Relaxed structures: amorphous Co79B16Si5

A learned potential made each cell by melting and quenching, and DFT then relaxed it at 0 K.

A cell of the glass, with its volume free (B16Co78Si5), relaxed in r2SCAN:
99
Lattice="9.9665 0 0 0 9.9665 0 0 0 9.9665" pbc="T T T"
Si 3.804 4.149 0.148
Co 2.864 2.03 0.378
Co 1.345 4.065 0.355
Co 8.061 5.356 0.455
Co 5.633 5.665 0.669
Co 1.595 7.529 0.753
Co 3.972 7.733 0.861
B 4.608 1.089 0.982
Co 6.801 1.533 0.969
Co 8.681 3.108 1.125
B 5.907 8.03 1.124
Si 0.797 1.779 1.165
B 9.886 5.054 1.246
Co 7.635 9.319 1.431
Co 2.685 9.64 1.391
B 6.878 4.121 1.536
Co 5.074 3.055 1.59
Co 9.371 7.091 1.552
Co 0.129 9.524 1.648
Co 3.483 5.642 1.867
Co 7.136 6.952 2.275
Co 2.728 3.523 2.366
Co 5.247 9.608 2.369
B 2.74 7.452 2.548
Co 1.274 5.785 2.594
Co 8.863 1.24 2.712
Co 3.524 1.409 2.746
Co 0.423 3.438 2.699
Co 8.502 4.973 2.761
B 8.686 8.502 2.943
Co 4.849 7.3 2.964
Co 7.193 2.906 3.148
Co 5.723 4.938 3.124
Co 0.958 8.091 3.234
Co 1.234 0.873 3.416
Co 3.173 9.127 3.733
Co 6.817 0.606 3.81
Co 4.982 2.697 4.097
B 7 6.109 4.118
Co 9.015 6.84 4.13
B 4.779 0.645 4.156
Co 3.472 4.894 4.271
Co 7.008 8.219 4.366
Si 2.049 2.944 4.452
Co 9.305 9.361 4.615
Co 9.564 2.841 4.733
Co 0.682 5.081 4.749
Co 2.702 7.048 4.786
B 1.371 9.234 4.825
Co 8.037 4.449 4.87
B 8.632 1.152 4.967
Co 5.221 6.652 5.066
Co 3.096 1.048 5.197
Co 4.901 9.027 5.353
Co 7.101 2.375 5.527
Co 5.713 4.419 5.628
Co 0.542 7.494 5.832
Co 0.869 1.032 5.868
B 8.438 8.17 5.961
Co 7.502 6.271 6.052
Co 7.372 0.053 6.164
Co 3.651 3.293 6.222
B 4 5.394 6.22
Co 5.159 1.333 6.306
Co 2.464 9.071 6.47
Co 1.128 3.266 6.561
Co 2.029 5.545 6.818
Co 9.513 5.156 6.864
B 5.595 6.129 6.966
Co 3.822 7.244 7.002
Co 6.423 8.003 7.011
Co 8.998 1.877 7.051
B 5.606 3.031 7.209
Co 7.481 3.936 7.182
Co 9.838 9.547 7.349
Co 2.827 1.116 7.674
Co 8.839 7.316 7.739
Si 4.856 9.576 7.671
Si 1.318 7.635 8.035
Co 4.839 4.696 8.066
Co 6.974 1.647 8.173
Co 2.712 3.522 8.299
B 0.972 4.426 8.318
Co 7.066 5.787 8.39
Co 7.64 9.438 8.473
Co 0.832 2.141 8.655
Co 4.825 2.101 8.934
Co 9.02 3.661 8.853
Co 5.199 7.238 8.897
Co 3.165 8.629 8.879
Co 2.799 6.052 9.174
Co 0.124 5.991 9.276
Co 1.343 0.035 9.414
B 3.658 0.429 9.534
Co 6.603 3.635 9.516
Co 9.531 8.526 9.604
Co 8.907 1.021 9.761
Co 7.396 7.531 9.834
Co 5.548 9.611 9.858

A cell of the glass, with its volume free (B16Co80Si5), relaxed in r2SCAN:
101
Lattice="10.0335 0 0 0 10.0335 0 0 0 10.0335" pbc="T T T"
B 7.334 3.303 0.035
Co 3.828 9.333 0.045
Co 9.687 9.366 0.065
Si 9.375 5.816 0.209
Co 8.004 1.45 0.384
B 5.977 4.615 0.424
Co 3.92 3.944 0.524
Co 3.836 6.42 0.476
Co 7.071 9.339 0.712
Co 0.747 1.518 0.836
B 1.915 3.179 0.778
Co 6.907 6.595 0.96
B 8.569 8.02 1.159
Co 5.81 2.581 1.321
Co 1.741 9.535 1.376
Co 1.451 6.528 1.518
B 3.058 8.01 1.528
Co 7.824 4.498 1.559
B 0.228 8.163 1.595
Co 4.992 0.393 1.803
Co 5.132 8.005 1.876
Co 0.301 4.411 1.983
Co 3.063 1.688 2.092
Co 9.098 2.393 2.348
Co 5.202 5.075 2.301
Co 9.218 9.928 2.32
Co 2.677 4.352 2.413
Co 9.226 6.577 2.373
B 1.303 2.716 2.479
Co 7.107 0.964 2.593
Co 7.417 8.238 2.868
Co 3.238 6.621 2.967
Si 7.057 6.056 3.225
Co 3.312 9.211 3.187
Co 7.034 3.219 3.325
Co 1.115 0.805 3.361
Co 4.682 2.932 3.41
Co 1.141 8.064 3.428
Co 8.711 4.669 3.935
Co 1.141 5.564 3.98
Co 5.68 9.46 3.97
B 7.749 9.796 3.996
Co 5.131 7.087 4.091
Co 2.516 2.751 4.302
Co 0.332 3.152 4.293
Co 3.837 0.896 4.65
Co 8.83 1.392 4.565
Co 3.689 4.887 4.551
Si 9.161 6.85 4.618
Co 9.474 9.06 4.675
Co 6.186 1.711 4.798
Co 6.051 4.789 4.833
Co 1.906 9.603 5.222
B 0.913 1.414 5.29
Si 2.587 6.918 5.313
Co 6.978 7.644 5.338
Co 4.068 8.643 5.648
Co 7.834 3.258 5.749
B 9.811 4.453 5.787
B 5.344 0.182 5.903
Co 7.438 9.903 5.91
Co 4.301 2.913 5.985
Co 1.861 4.145 6.226
Co 8.143 5.544 6.226
Co 0.58 6.367 6.311
Co 4.769 6.45 6.332
B 3.858 4.78 6.647
Co 10.002 0.167 6.661
B 8.314 1.435 6.73
Co 10.013 2.586 6.674
Co 2.312 1.709 6.796
Co 8.82 7.999 6.831
Co 6.086 4.171 7.042
Co 6.166 1.573 7.171
Co 1.794 8.435 7.18
Co 5.949 8.915 7.395
Co 3.886 0.072 7.547
Co 6.627 6.74 7.61
Co 2.484 5.944 7.778
B 4.299 1.974 7.89
Co 9.919 4.653 7.935
B 8.695 6.284 7.932
Co 3.894 7.764 8.097
Co 7.965 2.832 8.172
Co 3.406 3.715 8.226
B 9.974 8.986 8.217
Co 7.908 10.012 8.328
Co 0.36 7.026 8.615
Si 9.694 1.34 8.749
Co 1.377 2.815 8.719
Co 4.961 5.492 8.739
Co 1.704 0.178 8.843
Co 5.608 3.055 9.04
Co 7.481 5.059 9.035
Co 8.122 7.726 9.203
Co 5.663 0.606 9.357
Co 5.68 7.939 9.521
Co 3.403 1.651 9.744
Co 2.076 7.884 9.682
Co 1.671 4.983 9.797
Co 9.463 3.481 9.979

A cell of the glass, with its volume free (B16Co78Si5), relaxed in r2SCAN:
99
Lattice="9.9685 0 0 0 9.9685 0 0 0 9.9685" pbc="T T T"
Si 5.331 4.029 0.123
Co 1.739 9.56 0.203
Co 2.925 3.477 0.388
Co 7.916 9.714 0.354
Co 7.842 4.071 0.54
B 7.761 7.593 0.519
Co 8.917 1.93 0.609
Co 6.281 6.039 0.64
B 4.585 7.18 0.619
B 2.943 6.667 0.845
Co 9.371 6.052 0.853
Co 5.924 8.659 0.876
B 9.952 0.081 1
Co 0.279 3.817 1.112
Co 1.233 7.544 1.318
Co 3.449 8.762 1.479
Co 4.837 2.529 1.712
Co 4.24 5.277 1.813
Co 2.899 1.146 1.866
Si 6.897 1.481 1.945
Co 1.796 5.276 2.011
Co 9.107 8.322 1.953
Co 0.91 2.023 2.437
B 8.821 4.837 2.362
Co 7.598 6.454 2.417
Co 6.551 4.153 2.584
Co 4.964 0.248 2.691
Co 8.999 0.628 2.682
Co 5.065 7.579 2.738
Co 1.386 9.468 2.836
Co 8.548 2.915 2.947
Co 2.959 3.476 2.976
Co 2.745 7.129 3.089
Co 7.059 9.172 3.113
B 5.704 5.808 3.208
Co 0.115 6.533 3.335
Co 0.494 4.093 3.601
B 4.482 4.587 3.696
B 8.391 7.633 3.799
Co 5.294 2.613 4.019
Co 3.015 1.4 4.183
Co 3.499 8.977 4.303
Co 8.366 5.054 4.382
B 5.494 8.599 4.448
Si 9.606 9.228 4.422
B 7.215 3.329 4.534
Co 2.238 5.358 4.491
Co 6.665 7.039 4.522
Co 7.611 1.364 4.569
Co 0.263 1.84 4.743
B 1.911 3.107 4.698
Co 5.984 4.84 5.007
Co 5.429 0.48 5.097
Co 1.474 7.59 5.074
Co 4.268 6.768 5.207
B 0.358 5.765 5.298
Co 1.494 0.021 5.544
Co 7.456 9.037 5.498
Co 3.718 3.95 5.567
Co 9.014 7.247 5.685
B 4.345 1.988 5.769
B 3.482 0.343 5.96
Co 0.799 4.024 6.133
Co 8.524 2.847 6.215
Co 6.054 2.883 6.386
Co 9.182 0.429 6.505
Co 2.499 2.13 6.485
Co 8.507 5.073 6.698
Co 3.001 8.398 6.665
Co 5.413 8.642 6.694
Co 2.593 5.942 6.839
Co 6.862 6.622 6.76
Co 6.951 0.823 7.028
Co 5.038 5.264 7.153
Co 0.503 8.527 7.171
Co 4.554 0.947 7.51
Co 0.365 6.183 7.542
Co 0.516 2.101 7.573
B 4.238 7.074 7.556
Co 7.992 8.553 7.857
Co 2.177 0.196 7.986
Co 2.132 4.029 8.075
Co 4.406 3.223 8.176
Co 6.888 4.196 8.28
Si 8.225 2.161 8.404
B 2.779 2.078 8.545
Co 9.655 4.074 8.69
Co 5.905 7.292 8.742
Co 9.716 0.271 8.824
Co 8.129 6.18 8.834
Co 1.97 7.577 8.784
Si 6.073 9.703 8.807
Co 3.985 8.676 9.005
Co 3.876 5.769 9.233
Co 9.684 7.98 9.467
Co 6.331 1.926 9.614
Co 1.45 5.509 9.683
Co 3.968 1.011 9.857
Co 1.246 1.86 9.891

A cell of the glass, with its volume free (B16Co80Si5), relaxed in r2SCAN:
101
Lattice="10.0429 0 0 0 10.0429 0 0 0 10.0429" pbc="T T T"
Co 5.644 7.779 0.083
Co 3.145 8.612 0.2
Co 8.077 7.005 0.334
B 1.603 7.18 0.339
Co 7.052 3.328 0.45
Co 9.386 3.457 0.418
B 9.42 5.355 0.378
Co 5.328 0.044 0.52
Co 9.433 1.027 0.604
Co 1.611 5.063 0.568
Co 3.989 6.255 0.945
Co 7.533 9.155 0.863
Co 0.568 8.875 1.004
Co 3.196 0.903 1.18
Co 1.392 2.67 1.402
Co 3.648 3.489 1.397
Si 7.237 1.297 1.628
Co 10.041 6.714 1.766
Co 5.592 4.574 1.92
Co 7.982 5.082 1.862
B 2.346 9.238 2.045
Co 6.236 6.881 2.067
Co 5.121 1.895 2.261
Co 2.278 7.123 2.312
Co 4.347 8.411 2.334
Co 0.14 4.515 2.43
Co 1.065 0.769 2.602
Co 8.998 2.494 2.613
Co 8.207 7.777 2.733
Co 8.809 9.997 2.761
Co 2.43 4.733 2.889
Co 6.146 9.773 2.971
Co 2.994 2.179 3.293
Co 6.912 3.099 3.309
B 8.902 5.968 3.432
Co 4.386 6.175 3.386
Co 0.925 8.596 3.55
Co 3.243 9.897 3.853
Co 0.914 3.042 3.978
Co 4.649 3.901 3.971
Co 6.791 5.355 4.039
B 9.692 1.28 4.053
Co 0.717 6.039 4.263
B 7.607 9.03 4.286
Co 6.084 7.616 4.355
Co 7.545 1.076 4.583
Co 5.117 1.757 4.657
Co 8.844 4.316 4.667
Co 8.409 7.096 5.039
Co 3.622 7.738 5.033
Co 1.431 1.039 5.135
Si 2.819 5.344 5.088
Co 9.457 9.581 5.116
B 0.28 7.622 5.328
Co 5.439 9.645 5.272
Co 2.976 2.901 5.488
Co 9.442 2.219 5.799
Co 6.794 3.25 5.766
Co 5.015 5.377 5.851
Co 1.681 8.936 5.9
Co 0.99 4.188 6.028
Co 3.51 0.657 6.226
B 4.814 3.238 6.313
Co 7.516 9.027 6.346
Si 7.151 5.561 6.49
Co 9.434 5.795 6.742
Co 1.609 6.622 6.657
Co 5.623 7.692 6.682
B 3.635 6.509 6.784
B 9.179 3.868 6.937
Si 7.788 1.164 6.955
Co 9.574 8.073 7.104
B 5.014 9.65 7.267
Co 10.026 0.321 7.364
Co 5.626 1.593 7.384
Co 1.557 2.171 7.372
Co 3.188 4.48 7.362
B 1.997 0.099 7.518
Co 3.378 8.393 7.466
B 3.758 2.461 7.557
Co 5.78 4.101 7.946
Co 7.648 7.154 8.113
Co 9.199 2.432 8.26
Co 4.915 6.345 8.334
B 7.176 2.828 8.399
Co 0.753 4.396 8.459
Co 6.608 9.296 8.493
Co 1.321 8.528 8.59
Co 3.659 0.61 8.655
Co 8.262 4.733 8.668
Co 2.584 6.43 8.823
B 4.69 8.904 8.858
Co 0.038 6.634 9.082
Co 9.054 9.108 9.147
Co 7.402 1.135 9.381
B 0.746 2.507 9.428
Co 2.717 2.793 9.352
Co 1.424 0.624 9.534
Si 4.056 4.576 9.495
Co 5.085 2.277 9.781
Co 6.352 5.514 9.957
